Relaxed structures from a DFT study of these cases:
- 1-hexyne adsorbed on amorphous Al2O3 with 7.2 OH per nm²
- the reaction OH* + BuCCH → C6H9* + H2O (BuCCH = 1-hexyne) on amorphous Al2O3 with 7.2 OH per nm²
- the reaction BuCCH → C6H9* + H* (by C-H scission; BuCCH = 1-hexyne) on amorphous Al2O3 with 7.2 OH per nm²
- the reaction O-H* + BuCCH → O-(BuCCH·H)* (BuCCH = 1-hexyne) on amorphous Al2O3 with 7.2 OH per nm²

They can include metastable forms and reference structures, such as a clean host or a free molecule. Learned potentials proposed many of the starting structures, and made any amorphous part.

A slab (Al36C6H22O60), relaxed in r2SCAN+rVV10 with the first 52 atoms held:
124
Lattice="10.3634 0 0 -0.0736 10.699 0 0 0 32.5" pbc="T T F"
H 0.559 4.656 6
H 9.607 0.713 6.198
H 5.632 10.403 6.731
O 0.467 5.129 6.828
O 9.748 10.666 6.761
H 9.216 6.821 7.071
O 5.081 10.394 7.52
H 5.85 3.325 7.611
H 1.074 0.032 7.696
O 8.667 6.339 7.703
O 9.895 2.857 7.856
O 7.309 9.059 7.923
O 7.394 1.112 8.008
O 5.21 2.731 8.013
O 2.407 3.369 8.13
Al 9.449 4.684 8.081
Al 1.776 5.05 8.104
O 2.843 6.349 8.106
Al 8.641 10.293 8.097
O 1.708 0.529 8.281
Al 1.059 2.227 8.485
Al 5.694 1.061 8.626
O 7.882 4.029 8.639
O 9.609 8.793 8.656
Al 8.473 2.212 8.85
Al 5.698 9.097 8.78
Al 8.071 7.672 8.858
O 3.776 9.044 9.201
Al 3.864 3.176 9.336
O 0.419 4.942 9.326
O 9.387 0.712 9.424
Al 3.141 7.388 9.432
O 4.031 1.361 9.509
O 6.329 7.542 9.528
Al 2.936 10.63 9.5
O 5.972 10.427 9.972
Al 6.879 4.149 10.114
O 0.801 2.328 10.245
O 5.134 4.168 10.174
Al 10.305 8.272 10.16
O 1.593 7.613 10.329
O 9.011 7.104 10.36
O 7.605 2.534 10.503
O 2.728 4.054 10.619
Al 0.226 0.58 10.739
O 4.096 6.629 10.674
Al 0.954 4.024 10.782
O 1.936 10.629 10.955
O 7.274 5.504 11.122
Al 5.875 6.843 11.183
O 9.971 9.604 11.252
Al 4.009 4.947 11.604
Al 5.908 10.099 11.639
Al 8.887 5.956 11.693
Al 8.089 1.689 12.045
O 10.106 4.652 11.96
Al 1.978 7.304 12.098
O 9.794 1.274 12.212
O 6.332 8.404 12.174
O 7.1 0.349 12.495
O 4.423 10.557 12.499
O 2.466 5.657 12.581
O 5.238 5.942 12.609
Al 2.546 10.414 12.703
O 4.476 3.584 12.791
O 0.3 7.537 12.752
Al 10.046 9.259 12.916
O 2.279 1.515 13.112
O 2.802 8.514 13.072
O 7.546 2.81 13.387
O 8.657 6.009 13.499
O 0.922 10.237 13.553
Al 3.437 2.556 13.753
Al 5.921 3.316 13.825
Al 7.033 8.564 13.827
Al 0.507 1.234 13.939
Al 9.834 4.54 13.85
O 8.778 8.693 13.985
Al 5.116 0.185 14.143
O 10.299 2.921 14.167
Al 2.284 5.442 14.315
Al 5.132 6.173 14.301
O 4.968 1.901 14.514
Al 9.975 7.186 14.497
O 0.609 5.643 14.643
O 9.185 0.808 14.771
O 2.698 3.786 14.85
O 6.49 7.176 14.765
O 6.415 9.969 14.798
O 3.465 10.22 14.785
Al 8.641 2.531 14.906
O 6.03 4.732 14.898
O 3.513 6.578 14.887
Al 2.835 8.405 14.952
Al 7.643 5.721 15.061
O 8.611 4.263 15.306
O 1.009 8.141 15.29
H 2.057 3.303 15.422
H 3.045 0.067 15.453
Al 7.861 10.681 15.636
C 1.5 1.292 15.804
O 8.84 6.844 15.944
O 7.445 1.699 16.123
H 0.925 8.314 16.235
H 8.506 7.676 16.335
H 6.691 2.058 16.594
O 3.27 8.57 16.657
C 2.205 1.311 16.812
O 8.237 9.523 16.867
H 4.472 2.721 17.068
H 3.442 7.758 17.134
H 4.401 5.259 17.283
H 8.918 9.748 17.503
H 2.318 3.917 17.656
H 3.733 0.422 17.914
C 3.101 1.317 17.964
C 3.965 2.587 18.032
C 4 5.109 18.289
C 3.16 3.841 18.351
H 3.409 5.988 18.555
H 4.74 2.449 18.794
H 2.521 1.226 18.89
H 4.846 5.06 18.979
H 2.717 3.734 19.347

A slab (Al36C6H24O61), relaxed in r2SCAN+rVV10 with the first 52 atoms held:
127
Lattice="10.3634 0 0 -0.0736 10.699 0 0 0 32.5" pbc="T T F"
H 0.559 4.656 6
H 9.607 0.713 6.198
H 5.632 10.403 6.731
O 0.467 5.129 6.828
O 9.748 10.666 6.761
H 9.216 6.821 7.071
O 5.081 10.394 7.52
H 5.85 3.325 7.611
H 1.074 0.032 7.696
O 8.667 6.339 7.703
O 9.895 2.857 7.856
O 7.309 9.059 7.923
O 7.394 1.112 8.008
O 5.21 2.731 8.013
O 2.407 3.369 8.13
Al 9.449 4.684 8.081
Al 1.776 5.05 8.104
O 2.843 6.349 8.106
Al 8.641 10.293 8.097
O 1.708 0.529 8.281
Al 1.059 2.227 8.485
Al 5.694 1.061 8.626
O 7.882 4.029 8.639
O 9.609 8.793 8.656
Al 8.473 2.212 8.85
Al 5.698 9.097 8.78
Al 8.071 7.672 8.858
O 3.776 9.044 9.201
Al 3.864 3.176 9.336
O 0.419 4.942 9.326
O 9.387 0.712 9.424
Al 3.141 7.388 9.432
O 4.031 1.361 9.509
O 6.329 7.542 9.528
Al 2.936 10.63 9.5
O 5.972 10.427 9.972
Al 6.879 4.149 10.114
O 0.801 2.328 10.245
O 5.134 4.168 10.174
Al 10.305 8.272 10.16
O 1.593 7.613 10.329
O 9.011 7.104 10.36
O 7.605 2.534 10.503
O 2.728 4.054 10.619
Al 0.226 0.58 10.739
O 4.096 6.629 10.674
Al 0.954 4.024 10.781
O 1.936 10.629 10.955
O 7.274 5.504 11.122
Al 5.875 6.843 11.183
O 9.971 9.604 11.252
Al 4.009 4.947 11.604
Al 5.879 10.115 11.644
Al 8.894 5.94 11.696
O 10.055 4.559 11.944
Al 8.01 1.8 12.086
Al 1.992 7.268 12.084
O 9.735 1.319 12.201
O 6.371 8.442 12.188
O 4.385 10.521 12.513
O 6.889 0.54 12.568
O 2.476 5.648 12.572
O 5.23 5.972 12.62
O 0.27 7.41 12.658
Al 2.549 10.394 12.692
O 4.513 3.568 12.761
Al 10.095 9.116 12.896
O 2.726 8.532 13.076
O 7.634 3.072 13.232
O 2.311 1.419 13.326
O 8.62 5.915 13.508
O 0.87 10.227 13.535
Al 0.383 1.208 13.705
Al 3.491 2.584 13.819
Al 5.997 3.321 13.789
Al 9.696 4.371 13.797
Al 7.067 8.515 13.87
O 8.817 8.582 13.944
Al 5.34 0.224 14.063
O 0.337 2.939 14.227
Al 2.278 5.357 14.313
Al 5.122 6.148 14.323
O 5.053 1.906 14.481
Al 9.951 7.043 14.459
H 1.257 3.251 14.568
O 0.557 5.517 14.566
O 2.654 3.746 14.81
O 6.489 7.145 14.796
O 6.613 9.979 14.783
O 9.398 0.937 14.925
O 6.043 4.717 14.907
O 3.486 6.577 14.888
O 3.875 9.985 14.929
Al 2.832 8.345 14.954
Al 7.629 5.644 15.073
O 0.959 8.058 15.18
O 8.656 4.15 15.335
Al 8.05 -0.001 15.734
Al 8.781 2.445 15.755
O 8.848 6.726 15.945
H 3.892 10.081 15.897
H 0.722 8.536 15.984
H 8.576 7.589 16.329
O 7.532 1.502 16.466
O 2.993 8.623 16.711
O 8.564 9.37 16.726
H 0.133 3.729 16.92
H 5.01 2.719 16.95
H 2.431 2.671 17.117
O 10.092 2.867 17.103
H 2.845 7.891 17.308
H 8.74 9.567 17.647
C 5.048 2.594 18.032
H 5.176 1.526 18.225
C 2.528 2.466 18.189
H 2.601 1.379 18.3
C 0.003 2.422 18.417
H 5.95 3.094 18.385
H 8.572 1.338 18.51
H 3.72 4.215 18.534
C 3.796 3.134 18.704
C 1.285 2.959 18.938
H 1.251 4.059 18.889
C 9.5 1.61 19.001
H 3.861 2.998 19.791
H 9.724 1.24 19.991
H 1.356 2.703 19.996
